Relaxed structures from a DFT study of P on N's site at the threading mixed (a+c) dislocation in GaN (P63mc)

They can include metastable forms and reference structures, such as a clean host or a free molecule. Learned potentials proposed many of the starting structures, and made any amorphous part.

The defect in the dipole's cell (Ga336N335P, charge -1, net moment 1 μB), relaxed in r2SCAN:
672
Lattice="19.2073 -19.3712 2.4399 18.9034 19.3712 -3.2153 0 0 10.3674" pbc="T T T"
N 21.721 9.216 -1.752
N 16.994 11.992 -1.801
N 23.353 11.994 -1.76
N 20.194 11.984 -1.705
Ga 13.703 10.136 -1.587
N 18.807 14.772 -1.551
N 21.962 14.761 -1.578
Ga 28.045 7.452 -1.494
N 15.664 14.84 -1.543
Ga 26.456 10.164 -1.353
N 20.671 17.539 -1.346
N 17.514 17.583 -1.28
Ga 24.918 7.425 -1.19
Ga 16.909 10.109 -1.245
Ga 23.309 10.157 -1.154
Ga 15.404 12.941 -1.205
Ga 24.952 12.915 -1.156
Ga 26.625 4.718 -1.124
Ga 18.553 7.346 -1.128
Ga 21.763 7.387 -1.072
Ga 20.127 10.129 -1.114
Ga 18.609 12.898 -1.051
Ga 21.797 12.905 -1.041
Ga 20.342 4.612 -0.914
Ga 23.514 4.65 -0.942
Ga 20.419 15.675 -0.852
Ga 28.601 2.088 -0.799
Ga 17.275 15.704 -0.813
Ga 22.297 1.868 -0.657
Ga 25.451 1.922 -0.723
Ga 19.139 1.823 -0.635
Ga 19.139 18.464 -0.603
Ga 30.342 -0.512 -0.479
Ga 35.385 1.015 -0.506
Ga 32.221 1.277 -0.532
Ga 27.318 -0.775 -0.42
N 7.072 4.637 -0.29
N 32.575 4.788 -0.339
Ga 29.358 -3.395 -0.074
Ga 12.855 0.549 -0.135
Ga 34.179 3.799 -0.057
N 10.335 4.576 -0.141
N 8.85 7.384 -0.107
Ga 9.889 0.844 0.028
N 10.516 10.176 0.005
Ga 3.59 0.924 0.098
Ga 6.746 0.914 0.057
N 12.113 7.322 0.179
Ga 16.78 -3.796 0.306
Ga 5.448 3.697 0.274
Ga 8.652 3.666 0.32
N 29.559 4.803 0.283
N 13.682 4.423 0.355
Ga 7.205 6.464 0.429
N 27.983 7.474 0.446
N 13.742 10.149 0.39
Ga 11.917 3.584 0.526
Ga 31.39 -6.354 0.613
Ga 10.425 6.411 0.603
N 15.341 7.274 0.58
N 26.41 10.186 0.591
N 12.206 -4.769 0.734
Ga 31.192 4.09 0.745
N 16.93 10.126 0.723
Ga 15.392 -6.581 0.835
N 26.602 4.692 0.817
N 18.574 7.333 0.835
N 24.897 7.42 0.756
Ga 12.079 9.195 0.816
N 20.125 10.139 0.844
N 23.286 10.169 0.796
N 24.903 12.948 0.792
N 15.407 12.976 0.762
N 10.647 -7.435 0.897
N 17.151 4.5 0.932
Ga 29.608 6.61 0.901
N 21.767 7.379 0.882
N 18.592 12.924 0.911
N 21.764 12.932 0.913
N 20.374 4.584 1.045
N 23.529 4.627 1.008
Ga 13.671 6.284 0.986
Ga 13.745 12 1.046
Ga 13.843 -9.265 1.085
Ga 28.022 9.277 1.076
N 17.176 15.736 1.141
N 20.355 15.711 1.103
Ga 13.845 -4.037 1.186
N 25.492 1.882 1.234
N 28.657 2.009 1.153
Ga 15.29 9.154 1.189
N 7.559 -7.388 1.256
Ga 12.279 -6.577 1.345
N 9.234 -4.668 1.282
N 33.613 -1.551 1.259
N 19.17 1.778 1.324
N 22.33 1.837 1.3
Ga 26.506 6.533 1.323
N 19.074 18.502 1.35
N 30.337 -0.533 1.446
N 32.261 1.339 1.408
N 16.019 1.622 1.352
Ga 28.2 3.836 1.413
Ga 16.958 6.392 1.408
Ga 18.518 9.196 1.43
Ga 24.885 9.25 1.36
Ga 16.955 11.975 1.424
Ga 10.695 -9.236 1.514
N 6.179 -4.61 1.525
N 27.351 -0.835 1.525
N 35.405 1.066 1.451
Ga 23.375 6.481 1.526
Ga 21.724 9.225 1.479
Ga 20.174 11.975 1.523
Ga 23.352 11.991 1.475
Ga 33.377 -3.432 1.559
N 11.202 -1.986 1.565
N 21.065 -0.963 1.625
N 24.219 -0.919 1.565
Ga 15.634 3.497 1.603
Ga 20.194 6.45 1.557
Ga 15.504 14.802 1.631
N 8.068 -1.852 1.7
N 14.754 -1.376 1.694
N 17.895 -1.062 1.706
Ga 18.821 3.651 1.741
Ga 25.138 3.737 1.671
Ga 18.75 14.743 1.681
Ga 21.932 14.746 1.654
Ga 9.171 -6.503 1.796
N 26.164 -3.669 1.839
N 4.919 -1.833 1.801
N 12.835 0.569 1.795
Ga 22.001 3.699 1.758
Ga 10.839 -3.821 1.858
N 22.99 -3.709 1.874
N 29.393 -3.548 1.867
Ga 35.239 -0.793 1.948
Ga 27.15 1.04 1.949
N 34.148 3.875 1.876
Ga 17.476 17.545 1.947
Ga 20.636 17.518 1.882
N 19.85 -3.75 1.987
Ga 32.14 -0.573 2.018
N 6.766 0.937 2.01
N 9.9 0.879 1.979
Ga 23.962 0.953 2.003
Ga 30.367 1.468 2.047
N 23.072 -14.723 2.138
N 21.607 -6.489 2.147
N 24.796 -6.465 2.085
Ga 17.671 0.825 2.097
N 3.61 0.944 2.052
Ga 20.801 0.911 2.053
N 19.912 -14.712 2.23
N 24.82 -11.973 2.228
N 23.258 -9.229 2.222
N 28.041 -6.428 2.173
N 16.757 -3.883 2.242
Ga 7.783 -3.708 2.156
Ga 29.029 -1.679 2.225
Ga 14.657 0.577 2.246
Ga 33.869 2.026 2.213
N 5.465 3.714 2.231
N 21.628 -11.978 2.27
N 20.085 -9.247 2.348
N 26.473 -9.21 2.25
Ga 4.661 -3.69 2.298
Ga 22.694 -1.839 2.325
Ga 25.854 -1.791 2.274
N 8.677 3.694 2.282
N 16.793 -14.649 2.435
N 18.463 -6.538 2.357
Ga 19.541 -1.885 2.411
Ga 12.874 -1.389 2.401
Ga 9.713 -1.001 2.391
N 7.212 6.468 2.387
N 18.475 -11.965 2.45
Ga 16.384 -2.035 2.523
Ga 3.381 -0.919 2.547
Ga 6.54 -0.929 2.477
N 11.947 3.593 2.482
Ga 19.641 -18.437 2.612
N 16.933 -9.255 2.624
N 31.381 -6.354 2.597
Ga 21.462 -4.624 2.642
Ga 24.616 -4.589 2.567
Ga 27.85 -4.515 2.555
N 31.069 3.768 2.559
N 10.457 6.422 2.57
Ga 11.566 1.705 2.7
Ga 8.394 1.818 2.726
Ga 5.227 1.851 2.737
Ga 21.487 -15.676 2.762
N 15.336 -11.932 2.777
Ga 23.222 -7.374 2.789
Ga 26.424 -7.335 2.8
N 15.334 -6.56 2.773
Ga 18.372 -4.683 2.839
Ga 2.07 1.855 2.791
N 29.546 6.544 2.838
N 12.11 9.182 2.79
Ga 18.355 -15.657 2.898
Ga 23.222 -12.905 2.851
Ga 21.691 -10.151 2.922
Ga 24.866 -10.128 2.868
Ga 20.078 -7.409 2.929
Ga 7.094 4.604 2.935
Ga 32.675 4.692 2.91
Ga 20.066 -12.91 2.961
Ga 28.074 -10.127 2.968
N 13.785 -9.238 3.024
Ga 29.661 -7.304 2.998
N 13.722 -3.778 3.009
N 13.74 6.302 2.963
N 27.972 9.246 3.017
N 13.726 12.037 3.008
Ga 18.549 -10.158 3.123
Ga 10.355 4.528 3.075
Ga 8.831 7.347 3.114
Ga 16.942 -12.876 3.21
N 12.205 -11.891 3.22
Ga 16.962 -7.437 3.233
N 15.319 9.168 3.161
Ga 10.433 10.104 3.237
N 12.213 -6.525 3.284
Ga 15.31 -4.72 3.327
N 26.452 6.488 3.267
N 24.856 9.233 3.306
Ga 31.468 -4.578 3.4
N 28.105 3.739 3.352
N 16.987 6.378 3.374
Ga 12.08 7.287 3.391
N 18.529 9.204 3.392
N 21.716 9.219 3.433
N 16.954 12.015 3.392
N 23.347 11.996 3.425
Ga 15.412 -10.138 3.462
N 10.638 -9.204 3.455
N 33.156 -3.554 3.479
N 15.556 3.513 3.537
Ga 29.698 4.751 3.528
N 20.185 6.431 3.514
N 23.342 6.451 3.476
N 20.179 11.99 3.481
Ga 13.832 -12.795 3.623
N 25.075 3.685 3.617
Ga 13.757 4.42 3.608
Ga 13.678 10.143 3.609
N 18.767 14.776 3.638
N 21.947 14.763 3.606
N 15.505 14.908 3.622
Ga 13.838 -7.441 3.679
N 9.108 -6.462 3.739
N 18.779 3.62 3.699
N 21.953 3.658 3.711
Ga 28.043 7.452 3.69
N 10.737 -3.737 3.793
Ga 15.298 7.284 3.792
Ga 26.454 10.164 3.831
N 20.662 17.54 3.836
Ga 12.266 -10.103 3.886
N 35.136 -0.816 3.893
N 27.084 0.985 3.907
Ga 16.893 10.123 3.938
N 17.504 17.584 3.9
Ga 12.353 -4.724 3.981
N 32.12 -0.613 3.955
N 17.619 0.786 4.046
N 20.747 0.862 4.006
N 23.899 0.903 3.959
N 30.303 1.321 3.983
Ga 24.917 7.424 3.994
Ga 23.306 10.158 4.03
Ga 24.948 12.915 4.028
Ga 15.346 12.989 3.962
Ga 10.712 -7.414 4.143
N 7.71 -3.658 4.101
Ga 17.092 4.552 4.146
Ga 26.624 4.715 4.059
Ga 18.548 7.352 4.055
Ga 21.76 7.389 4.112
Ga 20.12 10.133 4.07
Ga 18.588 12.902 4.137
Ga 21.788 12.907 4.144
N 4.598 -3.649 4.249
N 25.785 -1.842 4.231
N 28.937 -1.746 4.183
N 14.62 0.55 4.179
N 33.853 2.084 4.16
Ga 23.513 4.649 4.241
N 22.632 -1.889 4.279
N 12.82 -1.318 4.335
N 9.649 -0.95 4.349
Ga 20.34 4.614 4.269
Ga 17.202 15.708 4.335
Ga 20.397 15.676 4.329
N 19.484 -1.94 4.365
N 6.475 -0.882 4.432
Ga 28.602 2.076 4.387
Ga 7.584 -7.386 4.498
Ga 9.264 -4.69 4.526
N 24.529 -4.638 4.522
N 27.669 -4.601 4.512
N 16.378 -2.115 4.472
Ga 33.495 -1.763 4.478
N 3.319 -0.878 4.5
Ga 19.136 1.825 4.549
Ga 22.294 1.869 4.526
Ga 25.451 1.917 4.459
N 19.658 -18.412 4.566
N 21.387 -4.672 4.592
Ga 15.986 1.723 4.573
Ga 19.129 18.461 4.581
N 21.498 -15.658 4.714
N 23.18 -7.401 4.743
Ga 30.315 -0.555 4.703
Ga 35.36 0.986 4.674
Ga 32.215 1.239 4.653
N 11.499 1.786 4.658
N 2.013 1.893 4.744
N 5.177 1.891 4.691
N 8.348 1.866 4.682
N 18.355 -15.626 4.846
N 23.221 -12.896 4.804
N 24.853 -10.138 4.825
N 26.388 -7.374 4.761
N 18.284 -4.746 4.783
Ga 6.17 -4.623 4.763
Ga 11.152 -2.067 4.8
Ga 24.183 -0.883 4.794
Ga 27.31 -0.801 4.751
N 32.579 4.789 4.844
N 20.052 -12.898 4.91
N 21.665 -10.156 4.872
N 28.061 -10.168 4.932
N 20.02 -7.436 4.875
Ga 8.038 -1.882 4.928
Ga 14.727 -1.282 4.934
Ga 17.87 -0.992 4.929
Ga 21.034 -0.922 4.852
N 7.071 4.636 4.895
N 29.592 -7.448 4.95
Ga 4.889 -1.852 5.031
Ga 12.854 0.55 5.049
N 10.336 4.578 5.044
N 18.506 -10.163 5.067
N 30.7 -4.722 5.072
Ga 22.943 -3.677 5.105
Ga 26.076 -3.641 5.068
Ga 29.146 -3.537 5.066
Ga 34.174 3.786 5.123
N 8.846 7.384 5.081
N 16.908 -12.858 5.15
N 16.886 -7.473 5.175
Ga 19.827 -3.708 5.222
Ga 9.889 0.845 5.212
Ga 6.745 0.914 5.241
N 10.493 10.185 5.21
Ga 18.134 -17.478 5.336
Ga 24.762 -6.441 5.311
N 15.186 -4.813 5.264
Ga 3.586 0.923 5.283
Ga 23.11 -14.75 5.369
N 15.352 -10.159 5.403
Ga 21.599 -6.463 5.379
Ga 27.97 -6.404 5.38
N 12.113 7.333 5.363
Ga 19.965 -14.744 5.467
Ga 21.658 -11.988 5.504
Ga 24.83 -11.985 5.455
Ga 23.26 -9.22 5.453
Ga 26.45 -9.211 5.472
Ga 16.774 -3.795 5.49
Ga 5.446 3.696 5.459
Ga 8.652 3.667 5.504
N 13.681 4.429 5.54
N 29.557 4.807 5.466
N 13.763 -12.839 5.562
Ga 20.109 -9.238 5.585
N 13.759 -7.48 5.619
Ga 18.48 -6.508 5.599
Ga 7.203 6.464 5.616
N 27.983 7.475 5.63
N 13.72 10.207 5.578
Ga 16.865 -14.697 5.677
Ga 18.525 -11.981 5.691
Ga 31.149 -6.574 5.719
Ga 11.917 3.587 5.711
N 12.201 -10.135 5.825
Ga 10.426 6.416 5.787
N 15.333 7.291 5.764
N 26.409 10.186 5.775
Ga 16.978 -9.263 5.867
N 12.203 -4.769 5.918
Ga 31.193 4.098 5.922
N 24.896 7.421 5.94
N 16.923 10.136 5.903
N 15.387 13.022 5.936
Ga 15.4 -11.967 6.019
Ga 15.389 -6.581 6.019
N 26.6 4.694 6
N 18.57 7.338 6.018
Ga 12.075 9.214 5.996
N 20.122 10.141 6.027
N 23.284 10.169 5.98
N 24.902 12.948 5.976
N 10.644 -7.435 6.081
N 17.147 4.506 6.115
Ga 29.608 6.612 6.085
N 21.764 7.38 6.065
N 18.584 12.929 6.097
N 21.761 12.932 6.097
N 20.372 4.586 6.228
N 23.527 4.629 6.191
Ga 13.669 6.292 6.17
Ga 13.664 12.11 6.202
Ga 13.841 -9.265 6.269
N 28.658 2.013 6.337
Ga 28.021 9.277 6.26
N 20.364 15.715 6.283
N 17.198 15.756 6.299
N 7.556 -7.387 6.44
Ga 13.842 -4.038 6.371
N 25.486 1.887 6.416
Ga 15.274 9.181 6.369
Ga 12.272 -11.928 6.464
Ga 12.277 -6.577 6.528
N 9.231 -4.667 6.466
N 33.568 -1.662 6.457
N 16.018 1.624 6.536
N 19.168 1.78 6.508
N 22.327 1.838 6.483
Ga 26.505 6.535 6.507
Ga 24.884 9.25 6.543
N 19.088 18.508 6.534
N 30.326 -0.534 6.626
N 35.39 1.052 6.627
N 32.263 1.328 6.589
Ga 28.2 3.84 6.594
Ga 16.953 6.4 6.59
Ga 18.513 9.201 6.613
Ga 16.935 11.981 6.598
Ga 10.693 -9.236 6.698
N 6.173 -4.609 6.71
N 11.201 -1.985 6.749
N 24.21 -0.915 6.748
N 27.328 -0.819 6.697
Ga 20.191 6.452 6.74
Ga 23.373 6.482 6.709
Ga 21.721 9.226 6.663
Ga 20.169 11.976 6.706
Ga 23.351 11.991 6.658
N 21.06 -0.962 6.809
Ga 15.633 3.499 6.787
Ga 21.937 14.746 6.836
N 8.066 -1.852 6.884
N 14.753 -1.376 6.878
N 17.893 -1.062 6.89
Ga 18.819 3.653 6.925
Ga 21.999 3.701 6.941
Ga 25.136 3.741 6.854
Ga 15.608 14.795 6.876
Ga 18.763 14.751 6.855
Ga 9.169 -6.503 6.98
Ga 30.99 -4.296 7.034
Ga 10.836 -3.821 7.042
N 26.132 -3.663 7.031
N 29.209 -3.479 7.016
Ga 33.191 -3.484 7.02
N 4.915 -1.832 6.985
N 12.835 0.571 6.979
N 22.975 -3.707 7.06
Ga 35.21 -0.817 7.096
Ga 27.141 1.053 7.128
N 34.149 3.87 7.057
Ga 20.645 17.519 7.066
Ga 17.493 17.557 7.128
N 19.844 -3.75 7.172
Ga 32.133 -0.583 7.188
N 3.609 0.945 7.236
N 6.764 0.939 7.194
N 9.898 0.88 7.163
Ga 20.799 0.913 7.237
Ga 23.959 0.956 7.187
Ga 30.375 1.483 7.23
N 18.068 -17.449 7.286
N 23.07 -14.725 7.322
N 21.601 -6.49 7.331
N 24.782 -6.464 7.27
Ga 7.779 -3.707 7.339
Ga 17.67 0.825 7.281
N 19.907 -14.717 7.415
N 24.819 -11.974 7.413
N 23.254 -9.231 7.407
N 26.467 -9.21 7.434
N 28.01 -6.405 7.351
N 16.754 -3.883 7.426
Ga 28.985 -1.615 7.417
Ga 14.656 0.578 7.43
Ga 33.868 2.021 7.397
N 5.468 3.719 7.415
N 21.626 -11.981 7.455
N 20.083 -9.249 7.532
N 18.46 -6.539 7.542
Ga 4.653 -3.69 7.481
Ga 22.689 -1.837 7.51
Ga 25.842 -1.783 7.46
N 8.678 3.699 7.466
N 16.789 -14.656 7.619
N 18.473 -11.968 7.635
Ga 19.538 -1.884 7.596
Ga 12.873 -1.387 7.584
Ga 9.711 -0.999 7.575
N 7.225 6.486 7.574
N 31.236 -6.315 7.66
Ga 16.382 -2.035 7.707
Ga 3.376 -0.919 7.73
Ga 6.538 -0.928 7.66
N 11.946 3.595 7.667
N 31.071 3.768 7.734
Ga 19.632 -18.443 7.796
N 16.932 -9.256 7.808
Ga 21.455 -4.625 7.828
Ga 24.598 -4.589 7.755
Ga 27.787 -4.513 7.786
N 10.461 6.432 7.753
Ga 21.484 -15.679 7.946
Ga 11.565 1.707 7.884
Ga 8.393 1.821 7.91
Ga 5.227 1.854 7.92
Ga 23.221 -12.906 8.035
N 15.337 -11.933 7.96
Ga 23.217 -7.375 7.974
Ga 26.416 -7.334 7.98
N 15.333 -6.561 7.957
Ga 18.369 -4.684 8.023
Ga 2.068 1.855 7.974
N 29.548 6.544 8.022
N 12.13 9.194 7.969
Ga 18.348 -15.666 8.081
Ga 20.064 -12.913 8.146
Ga 21.689 -10.153 8.106
Ga 24.863 -10.128 8.053
Ga 20.075 -7.41 8.113
Ga 7.099 4.615 8.118
Ga 32.677 4.689 8.092
N 13.741 6.303 8.147
Ga 28.067 -10.124 8.162
N 13.785 -9.238 8.208
Ga 29.655 -7.269 8.203
N 13.722 -3.779 8.193
N 27.974 9.246 8.2
N 13.808 12.014 8.203
Ga 18.547 -10.16 8.307
Ga 10.356 4.534 8.259
Ga 8.849 7.378 8.297
N 15.337 9.156 8.341
Ga 16.94 -12.881 8.393
N 12.206 -11.892 8.404
Ga 16.96 -7.438 8.417
Ga 10.496 10.187 8.411
N 12.212 -6.526 8.468
Ga 15.309 -4.721 8.511
N 28.106 3.748 8.533
N 26.453 6.49 8.45
N 24.859 9.233 8.489
Ga 15.412 -10.138 8.646
N 10.637 -9.205 8.639
N 16.992 6.373 8.556
Ga 12.083 7.296 8.573
N 18.54 9.194 8.574
N 15.557 3.513 8.721
Ga 29.703 4.751 8.712
N 20.189 6.428 8.697
N 23.344 6.451 8.66
Ga 13.834 -12.794 8.807
N 25.075 3.689 8.801
Ga 13.756 4.42 8.79
Ga 13.837 -7.442 8.863
N 9.108 -6.462 8.923
N 18.781 3.619 8.882
N 21.955 3.657 8.895
N 10.738 -3.738 8.976
N 35.189 -0.766 9.047
Ga 15.304 7.279 8.973
Ga 12.266 -10.103 9.07
N 33.23 -3.477 9.102
N 32.14 -0.562 9.121
N 23.903 0.903 9.143
N 27.083 1 9.087
Ga 12.353 -4.725 9.164
N 17.621 0.785 9.23
N 20.75 0.861 9.19
N 30.312 1.358 9.169
Ga 10.712 -7.414 9.326
N 7.711 -3.658 9.284
N 33.869 2.1 9.348
Ga 17.095 4.55 9.33
N 4.601 -3.649 9.432
N 25.809 -1.833 9.416
N 28.95 -1.668 9.365
N 14.621 0.549 9.362
N 19.491 -1.94 9.55
N 22.644 -1.889 9.464
N 12.821 -1.319 9.519
N 9.65 -0.95 9.533
N 6.477 -0.882 9.615
Ga 7.583 -7.386 9.681
Ga 9.264 -4.69 9.71
N 24.592 -4.624 9.712
N 27.859 -4.533 9.746
N 16.381 -2.115 9.656
Ga 33.575 -1.601 9.698
N 3.325 -0.876 9.683
N 19.654 -18.414 9.75
N 21.411 -4.668 9.778
Ga 15.988 1.722 9.757
N 11.499 1.785 9.841
N 21.499 -15.657 9.898
N 23.202 -7.391 9.928
N 26.443 -7.339 9.946
Ga 6.171 -4.623 9.946
N 2.019 1.896 9.926
N 5.18 1.892 9.874
N 8.349 1.866 9.865
N 18.353 -15.631 10.028
N 23.228 -12.89 9.989
N 24.871 -10.122 10.01
N 18.294 -4.744 9.967
Ga 11.154 -2.068 9.983
Ga 21.042 -0.924 10.037
Ga 24.196 -0.884 9.98
N 20.054 -12.898 10.094
N 21.673 -10.151 10.057
N 28.102 -10.114 10.126
N 20.03 -7.433 10.059
Ga 8.04 -1.882 10.111
Ga 14.729 -1.282 10.117
Ga 17.874 -0.993 10.113
N 29.751 -7.278 10.19
P 31.843 -4.009 10.183
Ga 4.893 -1.852 10.214
N 16.909 -12.859 10.334
N 18.51 -10.162 10.251
Ga 22.975 -3.676 10.289
Ga 26.157 -3.625 10.257
N 16.89 -7.472 10.359
N 15.191 -4.813 10.448
Ga 19.84 -3.709 10.405
Ga 18.125 -17.486 10.514
Ga 24.791 -6.432 10.496
Ga 19.964 -14.745 10.649
Ga 23.112 -14.747 10.553
Ga 24.837 -11.974 10.64
N 15.354 -10.159 10.587
Ga 23.27 -9.214 10.637
Ga 21.611 -6.462 10.563
Ga 28.039 -6.369 10.581
N 13.764 -12.841 10.746
Ga 21.661 -11.986 10.688
Ga 26.471 -9.187 10.658
Ga 20.114 -9.236 10.769
N 13.762 -7.479 10.802
Ga 18.486 -6.508 10.782
Ga 16.865 -14.7 10.859
Ga 18.527 -11.981 10.874
N 12.204 -10.135 11.009
Ga 16.981 -9.263 11.05
Ga 15.402 -11.968 11.203
Ga 12.274 -11.928 11.648
N 18.083 -17.435 12.466
